Relaxed structures from a DFT study of F on O's site next to N on O's site in ZrO2 (P21/c)

They can include metastable forms and reference structures, such as a clean host or a free molecule. Learned potentials proposed many of the starting structures, and made any amorphous part.

A periodic cell (FNO94Zr48, charge +3, net moment 1 μB), relaxed in r2SCAN:
144
Lattice="-4.2817 -10.4501 -5.2588 4.2817 -10.4501 5.2588 -11.1779 5.2251 5.2588" pbc="T T T"
Zr -3.347 -10.214 -3.729
O -4.94 -9.087 -2.781
O -4.49 -11.783 -2.514
O -4.469 -6.556 -2.532
O -7.689 -9.425 -2.03
O -2.641 -14.809 -1.817
O -2.632 -9.573 -1.825
O -2.628 -4.305 -1.826
Zr -6.049 -10.655 -1.554
Zr -6.086 -5.497 -1.539
Zr -3.82 -13.28 -1.092
Zr -8.975 -8.064 -1.112
Zr -3.814 -8.056 -1.104
O -2.103 -17.441 -0.827
O -2.097 -12.193 -0.811
O -7.279 -12.098 -0.791
O -12.402 -6.956 -0.812
O -7.281 -6.932 -0.769
O -2.097 -6.941 -0.806
O -0.136 -19.595 -0.124
O -5.399 -14.41 -0.11
O -0.223 -14.397 -0.124
O -10.546 -9.179 -0.115
O -5.377 -9.187 -0.133
O -0.253 -9.188 -0.131
O -10.545 -3.95 -0.116
O -5.42 -3.99 -0.133
O -0.255 -3.94 -0.106
O -4.904 -11.723 0.114
O -10.066 -6.5 0.118
O -4.925 -6.51 0.108
O -8.171 -8.799 0.737
O -3.055 -13.973 0.808
O -3.039 -8.723 0.802
O -13.338 -3.468 0.827
O -8.213 -3.52 0.791
O -3.069 -3.491 0.76
Zr -1.223 -18.028 1.087
Zr -1.361 -12.864 1.091
Zr -6.48 -12.817 1.105
Zr -11.631 -7.626 1.1
Zr -6.495 -7.625 1.105
Zr -1.349 -7.598 1.081
Zr -11.617 -2.384 1.118
Zr -6.537 -2.409 1.104
Zr -1.329 -2.448 1.171
Zr 0.841 -10.306 1.431
Zr -4.27 -15.455 1.54
Zr 0.933 -15.426 1.528
Zr -9.398 -10.239 1.524
Zr -4.236 -10.23 1.519
Zr -9.41 -5.018 1.535
Zr -4.271 -5.008 1.517
Zr 0.91 -4.998 1.518
Zr -4.328 0.117 1.564
O -2.587 -16.706 1.818
O -2.483 -11.309 1.819
O -12.836 -6.109 1.808
O -2.552 -6.098 1.816
O -2.565 -0.957 1.812
O -7.686 -0.889 1.831
O -7.693 -11.357 1.86
O -7.71 -6.156 1.865
O -5.826 -14.326 2.515
O -0.703 -14.348 2.51
O -10.977 -9.123 2.51
O -5.8 -9.106 2.514
O -0.513 -9.104 2.535
O -10.977 -3.888 2.516
O -5.838 -3.867 2.512
O -0.684 -3.866 2.528
O -5.846 1.317 2.531
O -5.364 -17.029 2.75
O -10.51 -11.806 2.744
O -5.33 -11.783 2.741
O -10.511 -6.58 2.743
O -5.349 -6.557 2.749
O -0.25 -6.514 2.722
O -5.346 -1.323 2.741
O -0.161 -11.798 2.754
O -10.503 -1.347 2.756
O -8.65 -14.791 3.432
O -3.488 -14.802 3.408
O -8.618 -9.523 3.422
O -3.454 -9.545 3.436
O -3.502 -4.3 3.414
O -8.652 -4.329 3.45
O -8.667 0.859 3.456
Zr -6.921 -15.894 3.746
Zr -12.082 -10.653 3.714
Zr -1.768 -10.671 3.742
Zr -6.899 -10.649 3.733
Zr -12.093 -5.448 3.708
Zr -6.928 -5.434 3.739
Zr -1.833 -5.407 3.737
Zr -12.078 -0.207 3.732
Zr -6.954 -0.224 3.756
Zr 0.35 -13.356 4.137
Zr -4.692 -13.287 4.144
Zr -9.763 -13.243 4.148
Zr -9.828 -8.058 4.145
Zr 0.342 -7.887 4.131
Zr -4.687 -8.048 4.154
Zr -9.853 -2.833 4.163
Zr -4.697 -2.812 4.169
Zr -9.821 2.369 4.16
O -2.952 -12.186 4.435
F 2.208 -12.243 4.403
N 1.666 -9.604 4.388
O -8.092 -12.144 4.473
O -2.952 -6.956 4.457
O -8.163 -6.873 4.541
O -8.13 -1.753 4.475
O -1.058 -9.171 5.191
O -6.28 -9.145 5.154
O -6.261 -3.942 5.154
O -0.635 -11.759 5.361
O -10.936 -11.698 5.375
O -5.76 -11.705 5.372
O -10.958 -6.494 5.355
O -5.786 -6.483 5.376
O -0.633 -6.506 5.39
O -10.943 -1.263 5.375
O -5.798 -1.267 5.374
O -11.001 3.959 5.36
O 1.508 -9.116 5.668
O -3.912 -3.492 6.044
O -9.088 -8.671 6.087
O -3.937 -8.723 6.075
O -9.095 1.743 6.074
O -9.122 -3.509 6.174
Zr -7.366 -7.587 6.38
Zr -2.235 -7.635 6.389
Zr -7.376 -2.399 6.368
Zr -5.137 -10.229 6.783
Zr -5.083 -4.996 6.757
O -8.543 -11.308 7.083
O -3.387 -6.094 7.071
O -8.556 -0.871 7.073
O -8.603 -6.021 7.27
O -6.706 -9.099 7.779
O -6.705 -3.906 7.791
O -6.18 -6.587 7.994
Zr -7.582 -5.393 9.009

A periodic cell (FNO94Zr48), relaxed in r2SCAN:
144
Lattice="-4.2817 -10.4501 -5.2588 4.2817 -10.4501 5.2588 -11.1779 5.2251 5.2588" pbc="T T T"
Zr -3.41 -10.261 -3.782
O -4.966 -9.12 -2.764
O -4.48 -11.803 -2.488
O -4.481 -6.579 -2.52
O -2.626 -14.811 -1.805
O -7.789 -9.585 -1.817
O -2.637 -9.583 -1.805
O -2.633 -4.302 -1.828
Zr -6.053 -10.667 -1.532
Zr -6.083 -5.483 -1.536
Zr -3.811 -13.292 -1.088
Zr -8.983 -8.069 -1.102
Zr -3.81 -8.069 -1.114
O -2.084 -17.415 -0.82
O -7.237 -12.182 -0.818
O -2.085 -12.194 -0.813
O -12.392 -6.966 -0.822
O -7.247 -6.986 -0.819
O -2.093 -6.952 -0.81
O -0.231 -19.553 -0.14
O -5.394 -14.413 -0.11
O -0.243 -14.394 -0.113
O -10.551 -9.181 -0.112
O -5.39 -9.183 -0.123
O -0.239 -9.182 -0.111
O -10.55 -3.958 -0.112
O -5.434 -3.976 -0.124
O -0.271 -3.986 -0.096
O -4.913 -11.718 0.124
O -10.066 -6.496 0.117
O -4.916 -6.492 0.111
O -3.071 -13.936 0.827
O -8.216 -8.718 0.813
O -3.067 -8.706 0.821
O -13.364 -3.491 0.807
O -8.229 -3.481 0.823
O -3.07 -3.483 0.752
Zr -1.328 -18.068 1.097
Zr -6.486 -12.836 1.105
Zr -1.341 -12.839 1.095
Zr -11.653 -7.617 1.103
Zr -6.484 -7.618 1.101
Zr -1.33 -7.625 1.106
Zr -11.645 -2.391 1.112
Zr -6.51 -2.383 1.118
Zr -1.283 -2.406 1.152
Zr -4.264 -15.459 1.531
Zr 0.906 -15.447 1.52
Zr -9.403 -10.228 1.528
Zr -4.25 -10.229 1.524
Zr 0.912 -10.245 1.543
Zr -9.411 -5.009 1.529
Zr -4.232 -5 1.52
Zr 0.911 -5.016 1.526
Zr -4.249 0.209 1.529
O -2.533 -16.555 1.81
O -7.675 -11.326 1.821
O -2.52 -11.316 1.809
O -12.831 -6.097 1.81
O -7.675 -6.101 1.807
O -2.512 -6.095 1.813
O -7.687 -0.867 1.813
O -2.53 -0.894 1.795
O -0.707 -14.354 2.515
O -5.832 -14.324 2.517
O -10.981 -9.106 2.516
O -5.825 -9.103 2.513
O -0.662 -9.119 2.518
O -10.982 -3.879 2.52
O -5.819 -3.878 2.504
O -0.658 -3.884 2.532
O -5.834 1.342 2.516
O -5.349 -17.024 2.749
O -10.497 -11.796 2.741
O -10.506 -6.567 2.746
O -5.342 -6.568 2.735
O -0.194 -6.579 2.75
O -5.361 -1.339 2.745
O -5.345 -11.789 2.752
O -0.209 -11.825 2.75
O -10.514 -1.341 2.757
O -8.647 -14.794 3.431
O -8.648 -9.565 3.441
O -3.501 -9.579 3.449
O -8.65 -4.347 3.441
O -3.487 -4.337 3.429
O -3.518 -14.815 3.455
O 1.653 -9.612 3.482
O -8.675 0.866 3.458
Zr -6.927 -15.897 3.736
Zr -12.072 -10.668 3.734
Zr -6.915 -10.66 3.737
Zr -1.778 -10.67 3.734
Zr -1.767 -5.453 3.737
Zr -12.091 -5.438 3.728
Zr -6.918 -5.44 3.72
Zr -12.084 -0.216 3.74
Zr -6.951 -0.204 3.735
Zr 0.334 -13.354 4.142
Zr -4.685 -2.821 4.146
Zr -9.809 -13.26 4.156
Zr -4.695 -13.282 4.161
Zr -9.842 -8.052 4.154
Zr -4.686 -8.053 4.154
Zr 0.477 -8.07 4.163
Zr -9.846 -2.839 4.161
Zr -9.894 2.453 4.187
O -2.955 -12.198 4.44
F 2.076 -12.15 4.401
O -2.955 -6.966 4.438
O -8.118 -6.943 4.449
O -8.113 -1.748 4.448
O -8.101 -12.17 4.454
O -6.263 -9.173 5.146
O -1.111 -9.193 5.147
O -6.256 -3.953 5.135
O -5.777 -6.488 5.348
N -11.046 3.962 5.321
O -10.93 -11.693 5.37
O -5.783 -11.712 5.386
O -0.635 -11.738 5.372
O -10.936 -6.489 5.382
O -0.63 -6.5 5.377
O -10.931 -1.282 5.381
O -5.784 -1.265 5.374
O -9.084 -8.719 6.058
O -3.94 -8.703 6.078
O 1.214 -8.709 6.084
O -9.077 -3.511 6.084
O -3.929 -3.477 6.061
O -9.099 1.737 6.085
Zr -7.355 -7.611 6.352
Zr -2.203 -7.625 6.364
Zr -7.354 -2.389 6.351
Zr -5.132 -10.212 6.808
Zr -5.097 -5.008 6.76
O -8.557 -11.323 7.081
O -8.561 -6.144 7.127
O -3.372 -6.086 7.056
O -8.541 -0.88 7.071
O -6.722 -9.084 7.787
O -6.685 -3.885 7.768
O -6.184 -6.551 7.944
Zr -7.696 -5.368 8.965

A periodic cell (FNO94Zr48, charge +3, net moment 1 μB), relaxed in HSEsol:
144
Lattice="-4.2413 -10.3586 -5.1965 4.2413 -10.3586 5.1965 -11.0873 5.1793 5.1965" pbc="T T T"
Zr -3.319 -10.128 -3.681
O -4.897 -9.006 -2.739
O -4.45 -11.681 -2.492
O -4.43 -6.498 -2.51
O -7.623 -9.345 -2.002
O -2.624 -14.69 -1.788
O -2.615 -9.499 -1.797
O -2.608 -4.273 -1.799
Zr -5.995 -10.56 -1.537
Zr -6.031 -5.445 -1.524
Zr -3.787 -13.163 -1.075
Zr -8.899 -7.991 -1.094
Zr -3.783 -7.983 -1.087
O -2.079 -17.297 -0.819
O -2.072 -12.096 -0.809
O -7.213 -12 -0.787
O -12.289 -6.907 -0.81
O -7.213 -6.878 -0.764
O -2.074 -6.889 -0.803
O -0.14 -19.427 -0.114
O -5.353 -14.283 -0.1
O -0.221 -14.272 -0.113
O -10.455 -9.1 -0.105
O -5.332 -9.106 -0.122
O -0.252 -9.108 -0.122
O -5.373 -3.953 -0.122
O -10.455 -3.917 -0.106
O -0.253 -3.906 -0.096
O -4.865 -11.618 0.103
O -4.884 -6.45 0.097
O -9.981 -6.443 0.108
O -8.107 -8.713 0.736
O -3.035 -13.841 0.805
O -3.021 -8.637 0.798
O -8.15 -3.479 0.788
O -3.048 -3.45 0.757
O -13.236 -3.427 0.824
Zr -1.213 -17.872 1.072
Zr -1.347 -12.752 1.075
Zr -6.425 -12.706 1.089
Zr -11.532 -7.561 1.084
Zr -6.438 -7.559 1.089
Zr -1.338 -7.534 1.065
Zr -11.519 -2.365 1.101
Zr -6.479 -2.388 1.088
Zr -1.316 -2.428 1.156
Zr 0.831 -10.216 1.414
Zr -4.237 -15.321 1.525
Zr 0.921 -15.293 1.512
Zr -9.322 -10.151 1.511
Zr -4.203 -10.142 1.505
Zr -9.333 -4.974 1.52
Zr -4.237 -4.965 1.503
Zr 0.899 -4.956 1.503
Zr -4.292 0.117 1.549
O -2.565 -16.554 1.793
O -7.623 -11.248 1.832
O -2.457 -11.199 1.791
O -7.641 -6.092 1.837
O -12.722 -6.045 1.778
O -2.525 -6.034 1.789
O -7.616 -0.87 1.802
O -2.539 -0.939 1.786
O -5.779 -14.2 2.495
O -0.698 -14.222 2.488
O -10.886 -9.042 2.489
O -5.752 -9.025 2.493
O -0.512 -9.025 2.511
O -10.886 -3.852 2.494
O -5.789 -3.833 2.49
O -0.679 -3.833 2.507
O -5.795 1.305 2.509
O -5.321 -16.881 2.708
O -10.424 -11.703 2.704
O -5.288 -11.68 2.7
O -0.162 -11.696 2.712
O -10.426 -6.523 2.702
O -5.306 -6.5 2.707
O -0.251 -6.46 2.682
O -10.416 -1.335 2.715
O -5.306 -1.314 2.701
O -8.589 -14.676 3.401
O -3.466 -14.678 3.374
O -8.554 -9.45 3.389
O -3.433 -9.47 3.401
O -8.588 -4.3 3.415
O -3.481 -4.273 3.381
O -8.603 0.841 3.422
Zr -6.863 -15.753 3.698
Zr -11.982 -10.559 3.667
Zr -6.843 -10.555 3.685
Zr -1.754 -10.575 3.693
Zr -11.992 -5.399 3.66
Zr -6.871 -5.385 3.69
Zr -1.817 -5.359 3.69
Zr -11.977 -0.204 3.684
Zr -6.896 -0.22 3.708
Zr -4.657 -13.168 4.099
Zr 0.345 -13.236 4.092
Zr -9.688 -13.127 4.103
Zr -9.75 -7.986 4.1
Zr -4.652 -7.977 4.108
Zr 0.338 -7.818 4.081
Zr -9.774 -2.806 4.117
Zr -4.662 -2.786 4.123
Zr -9.742 2.351 4.114
F 2.189 -12.138 4.347
N 1.649 -9.525 4.34
O -8.02 -12.051 4.412
O -2.925 -12.087 4.376
O -2.923 -6.907 4.397
O -8.059 -1.747 4.416
O -8.094 -6.821 4.481
O -6.23 -9.066 5.102
O -1.046 -9.088 5.136
O -6.212 -3.909 5.101
O -0.635 -11.653 5.29
O -10.848 -11.596 5.302
O -5.718 -11.602 5.301
O -10.87 -6.436 5.282
O -5.743 -6.426 5.303
O -0.634 -6.445 5.318
O -10.856 -1.252 5.304
O -5.755 -1.255 5.303
O -10.911 3.92 5.29
O 1.491 -9.036 5.592
O -9.023 -8.586 6.021
O -3.914 -8.637 6.009
O -3.89 -3.452 5.981
O -9.028 1.736 6.009
O -9.055 -3.471 6.105
Zr -2.219 -7.568 6.31
Zr -7.307 -7.524 6.299
Zr -7.316 -2.38 6.289
Zr -5.1 -10.141 6.707
Zr -5.047 -4.955 6.68
O -8.47 -11.199 6.992
O -3.356 -6.03 6.98
O -8.485 -0.857 6.984
O -8.533 -5.964 7.179
O -6.654 -9.017 7.695
O -6.651 -3.869 7.705
O -6.135 -6.528 7.89
Zr -7.526 -5.347 8.899

A periodic cell (FNO94Zr48), relaxed in HSEsol:
144
Lattice="-4.2413 -10.3586 -5.1965 4.2413 -10.3586 5.1965 -11.0873 5.1793 5.1965" pbc="T T T"
Zr -3.379 -10.172 -3.733
O -4.921 -9.038 -2.722
O -4.441 -11.7 -2.465
O -4.441 -6.52 -2.498
O -2.609 -14.691 -1.777
O -7.727 -9.511 -1.789
O -2.621 -9.51 -1.777
O -2.613 -4.271 -1.801
Zr -5.999 -10.572 -1.516
Zr -6.028 -5.432 -1.52
Zr -3.78 -13.173 -1.072
Zr -8.906 -7.996 -1.085
Zr -3.779 -7.996 -1.098
O -2.06 -17.273 -0.817
O -7.169 -12.086 -0.814
O -2.061 -12.098 -0.811
O -12.28 -6.915 -0.819
O -7.177 -6.935 -0.817
O -2.069 -6.901 -0.807
O -0.227 -19.385 -0.13
O -5.348 -14.287 -0.1
O -0.24 -14.27 -0.104
O -10.46 -9.102 -0.102
O -5.344 -9.103 -0.112
O -0.236 -9.102 -0.101
O -0.267 -3.951 -0.087
O -10.46 -3.924 -0.102
O -5.386 -3.941 -0.113
O -4.872 -11.615 0.115
O -9.982 -6.438 0.108
O -4.875 -6.435 0.101
O -3.049 -3.444 0.749
O -3.052 -13.804 0.825
O -8.153 -8.631 0.81
O -3.048 -8.62 0.817
O -13.257 -3.451 0.804
O -8.166 -3.441 0.82
Zr -1.317 -17.911 1.081
Zr -6.431 -12.725 1.089
Zr -1.329 -12.729 1.079
Zr -11.554 -7.551 1.086
Zr -6.428 -7.554 1.085
Zr -1.319 -7.559 1.089
Zr -11.545 -2.372 1.095
Zr -6.454 -2.364 1.101
Zr -1.272 -2.386 1.136
Zr -4.23 -15.325 1.516
Zr 0.895 -15.314 1.505
Zr 0.9 -10.156 1.527
Zr -9.326 -10.14 1.513
Zr -4.217 -10.141 1.509
Zr -9.334 -4.967 1.514
Zr -4.2 -4.958 1.505
Zr 0.9 -4.973 1.511
Zr -4.216 0.207 1.515
O -2.508 -16.4 1.782
O -7.605 -11.217 1.793
O -2.493 -11.206 1.781
O -12.717 -6.034 1.782
O -7.605 -6.037 1.778
O -2.487 -6.032 1.785
O -2.505 -0.877 1.769
O -7.617 -0.848 1.784
O -5.784 -14.198 2.496
O -0.703 -14.228 2.492
O -10.889 -9.025 2.495
O -5.777 -9.022 2.491
O -0.659 -9.038 2.496
O -10.889 -3.844 2.498
O -5.77 -3.842 2.483
O -0.654 -3.849 2.51
O -5.785 1.331 2.495
O -5.307 -16.875 2.708
O -10.411 -11.692 2.7
O -5.303 -11.686 2.711
O -0.209 -11.721 2.71
O -10.42 -6.51 2.705
O -5.299 -6.511 2.694
O -0.196 -6.522 2.709
O -10.427 -1.329 2.715
O -5.319 -1.328 2.704
O -8.583 -14.674 3.397
O -3.496 -14.695 3.421
O -8.583 -9.492 3.407
O -3.481 -9.506 3.415
O 1.63 -9.537 3.446
O -8.585 -4.319 3.406
O -3.466 -4.308 3.395
O -8.61 0.848 3.424
Zr -6.87 -15.757 3.689
Zr -11.972 -10.573 3.686
Zr -6.858 -10.565 3.689
Zr -1.764 -10.575 3.686
Zr -11.99 -5.389 3.68
Zr -6.861 -5.391 3.672
Zr -1.753 -5.404 3.689
Zr -11.982 -0.213 3.692
Zr -6.892 -0.201 3.688
Zr -4.66 -13.164 4.115
Zr 0.329 -13.233 4.097
Zr -9.733 -13.144 4.111
Zr -9.763 -7.98 4.108
Zr -4.651 -7.981 4.108
Zr 0.467 -7.997 4.117
Zr -9.767 -2.812 4.115
Zr -4.65 -2.794 4.101
Zr -9.813 2.431 4.14
F 2.059 -12.051 4.343
O -8.03 -12.074 4.394
O -2.927 -12.102 4.38
O -8.047 -6.892 4.389
O -2.927 -6.915 4.379
O -8.042 -1.742 4.387
O -6.213 -9.094 5.093
O -1.104 -9.113 5.094
O -6.206 -3.92 5.082
O -10.843 -11.591 5.298
O -5.738 -11.609 5.313
O -0.635 -11.633 5.301
O -10.85 -6.432 5.309
O -5.733 -6.43 5.277
O -0.63 -6.443 5.305
O -10.844 -1.27 5.308
O -5.741 -1.253 5.301
N -10.957 3.926 5.253
O -9.017 -8.633 5.993
O -3.917 -8.617 6.012
O 1.194 -8.624 6.018
O -9.011 -3.471 6.018
O -3.907 -3.436 5.996
O -9.032 1.731 6.02
Zr -2.188 -7.56 6.285
Zr -7.296 -7.546 6.273
Zr -7.295 -2.369 6.273
Zr -5.096 -10.125 6.73
Zr -5.061 -4.966 6.684
O -8.484 -11.215 6.991
O -8.49 -6.081 7.036
O -3.343 -6.023 6.966
O -8.468 -0.862 6.98
O -6.67 -9.004 7.703
O -6.633 -3.848 7.683
O -6.141 -6.494 7.843
Zr -7.64 -5.321 8.856

A periodic cell (FNO94Zr48, charge -1, net moment 1 μB), relaxed in HSEsol:
144
Lattice="-4.2413 -10.3586 -5.1965 4.2413 -10.3586 5.1965 -11.0873 5.1793 5.1965" pbc="T T T"
Zr -3.383 -10.173 -3.734
O -4.925 -9.039 -2.721
O -4.446 -11.703 -2.468
O -4.411 -6.527 -2.51
O -2.611 -14.693 -1.779
O -7.727 -9.515 -1.787
O -2.625 -9.521 -1.779
O -2.566 -4.283 -1.847
Zr -6.001 -10.576 -1.517
Zr -5.969 -5.401 -1.507
Zr -3.78 -13.175 -1.072
Zr -8.887 -7.986 -1.087
Zr -3.78 -7.997 -1.099
O -2.06 -17.275 -0.822
O -7.169 -12.09 -0.817
O -2.06 -12.1 -0.815
O -12.281 -6.917 -0.822
O -7.165 -6.933 -0.814
O -2.061 -6.916 -0.815
O -0.234 -19.392 -0.127
O -5.348 -14.288 -0.102
O -0.233 -14.272 -0.116
O -10.456 -9.099 -0.106
O -5.345 -9.114 -0.113
O -0.239 -9.11 -0.101
O -0.269 -3.953 -0.088
O -10.47 -3.928 -0.108
O -5.531 -3.915 -0.033
O -4.872 -11.621 0.112
O -4.865 -6.471 0.11
O -9.981 -6.436 0.105
O -3.05 -13.805 0.818
O -8.156 -8.629 0.812
O -3.044 -8.629 0.813
O -13.261 -3.453 0.803
O -8.205 -3.409 0.844
O -3.064 -3.444 0.763
Zr -1.319 -17.905 1.086
Zr -6.428 -12.731 1.088
Zr -1.321 -12.729 1.085
Zr -11.552 -7.552 1.08
Zr -1.324 -7.557 1.086
Zr -6.431 -7.545 1.081
Zr -11.539 -2.377 1.088
Zr -6.445 -2.36 1.107
Zr -1.28 -2.389 1.128
Zr -4.213 -15.324 1.527
Zr 0.907 -15.314 1.502
Zr 0.889 -10.168 1.532
Zr -9.327 -10.142 1.506
Zr -4.219 -10.142 1.509
Zr -9.333 -4.96 1.514
Zr -4.221 -4.959 1.487
Zr 0.895 -4.974 1.507
Zr -4.222 0.207 1.508
O -2.499 -16.402 1.785
O -7.605 -11.217 1.783
O -2.508 -11.216 1.783
O -12.718 -6.035 1.775
O -7.613 -6.03 1.784
O -2.493 -6.037 1.782
O -2.507 -0.875 1.762
O -7.624 -0.832 1.797
O -5.788 -14.204 2.494
O -0.717 -14.236 2.46
O -10.89 -9.028 2.486
O -5.78 -9.025 2.488
O -0.661 -9.033 2.496
O -10.896 -3.848 2.498
O -5.781 -3.842 2.518
O -0.657 -3.849 2.507
O -5.784 1.335 2.492
O -5.306 -16.874 2.707
O -10.414 -11.696 2.697
O -5.308 -11.691 2.708
O -0.221 -11.722 2.698
O -10.424 -6.514 2.699
O -5.308 -6.512 2.697
O -0.198 -6.518 2.709
O -10.42 -1.337 2.71
O -5.316 -1.327 2.711
O -8.588 -14.68 3.399
O -3.487 -14.674 3.416
O -8.587 -9.501 3.403
O -3.481 -9.499 3.411
O -8.597 -4.327 3.42
O -3.467 -4.307 3.394
O -8.612 0.85 3.433
O 1.619 -9.549 3.456
Zr -6.868 -15.758 3.685
Zr -11.971 -10.574 3.684
Zr -6.859 -10.569 3.685
Zr -1.759 -10.585 3.685
Zr -11.992 -5.393 3.677
Zr -6.863 -5.387 3.676
Zr -1.761 -5.401 3.685
Zr -11.991 -0.209 3.675
Zr -6.894 -0.2 3.688
Zr 0.298 -13.293 4.129
Zr -4.652 -13.169 4.118
Zr -9.74 -13.148 4.112
Zr -9.762 -7.981 4.1
Zr -4.653 -7.984 4.104
Zr 0.463 -7.995 4.117
Zr -9.773 -2.812 4.118
Zr -4.653 -2.801 4.105
Zr -9.817 2.428 4.14
F 2.077 -12.094 4.324
O -8.029 -12.086 4.379
O -2.941 -12.083 4.39
O -8.043 -6.899 4.381
O -2.931 -6.912 4.379
O -8.043 -1.747 4.388
O -6.214 -9.092 5.086
O -1.11 -9.103 5.089
O -6.213 -3.921 5.098
O -10.843 -11.596 5.289
O -5.748 -11.601 5.308
O -0.643 -11.611 5.302
O -10.843 -6.436 5.3
O -5.735 -6.428 5.28
O -0.63 -6.441 5.305
O -10.843 -1.274 5.312
O -5.745 -1.255 5.302
N -10.957 3.924 5.256
O -9.012 -8.63 5.977
O -3.92 -8.613 6.012
O 1.188 -8.62 6.019
O -9.022 -3.466 6.03
O -3.91 -3.44 6
O -9.033 1.731 6.021
Zr -2.187 -7.558 6.282
Zr -7.298 -7.547 6.27
Zr -7.303 -2.374 6.276
Zr -5.095 -10.127 6.729
Zr -5.068 -4.967 6.691
O -8.468 -11.218 6.962
O -8.486 -6.073 7.024
O -3.348 -6.025 6.966
O -8.469 -0.858 6.976
O -6.656 -9.001 7.694
O -6.641 -3.851 7.691
O -6.146 -6.495 7.847
Zr -7.654 -5.333 8.863
